Relaxed crystal structures

Bi2In2Te5 (P-3m1), relaxed in r2SCAN+rVV10:
{"group": "P-3m1", "cell": {"a": 4.334, "c": 17.967}, "sites": [["Bi", "2d", "1/3", "2/3", 0.1151], ["In", "2c", 0, 0, 0.3381], ["Te", "1a", 0, 0, 0], ["Te", "2d", "1/3", "2/3", 0.4174], ["Te", "2d", "1/3", "2/3", 0.7823]]}

Rb2Th2Te5 (Cmce), relaxed in r2SCAN+rVV10:
{"group": "Cmce", "cell": {"a": 17.548, "b": 8.724, "c": 8.729}, "sites": [["Rb", "8d", 0.2044, 0, 0], ["Th", "8f", 0, 0.1591, 0.3407], ["Te", "4a", 0, 0, 0], ["Te", "16g", 0.1147, 0.1452, 0.645]]}

Cs2Th2Te5 (Cmce), relaxed in r2SCAN+rVV10:
{"group": "Cmce", "cell": {"a": 18.348, "b": 8.756, "c": 8.76}, "sites": [["Cs", "8d", 0.2062, 0, 0], ["Th", "8f", 0, 0.1595, 0.3403], ["Te", "4a", 0, 0, 0], ["Te", "16g", 0.109, 0.1443, 0.6442]]}
